Relaxed crystal structures

Zr2SiAsTe2 (P-4m2), relaxed in r2SCAN:
{"group": "P-4m2", "cell": {"a": 3.743, "c": 10.36}, "sites": [["Zr", "2g", 0, 0.5, 0.2007], ["Si", "1a", 0, 0, 0], ["As", "1b", 0.5, 0.5, 0], ["Te", "2g", 0, 0.5, 0.6657]]}

Zr4Si3Sb5 (P-42m), relaxed in r2SCAN:
{"group": "P-42m", "cell": {"a": 5.422, "c": 8.68}, "sites": [["Zr", "4n", 0.257, 0.257, 0.2491], ["Sb", "1a", 0, 0, 0], ["Si", "1d", 0.5, 0.5, 0], ["Si", "2e", 0.5, 0, 0], ["Sb", "4n", 0.2475, 0.2475, 0.6111]]}
